Relaxed crystal structures

AuAsTe4 (C2/m), relaxed in PBEsol:
{"group": "C2/m", "cell": {"a": 7.178, "b": 4.129, "c": 10.642, "beta": 90.61}, "sites": [["Au", "2a", 0, 0, 0], ["As", "2c", 0, 0, 0.5], ["Te", "4i", 0.342, 0, 0.1373], ["Te", "4i", 0.3357, 0, 0.6549]]}

AuAsTe4 (P2/m), relaxed in PBEsol:
{"group": "P2/m", "cell": {"a": 5.258, "b": 4.166, "c": 7.145, "beta": 90.55}, "sites": [["Au", "1a", 0, 0, 0], ["As", "1f", 0, 0.5, 0.5], ["Te", "2m", 0.304, 0, 0.6717], ["Te", "2n", 0.2903, 0.5, 0.159]]}
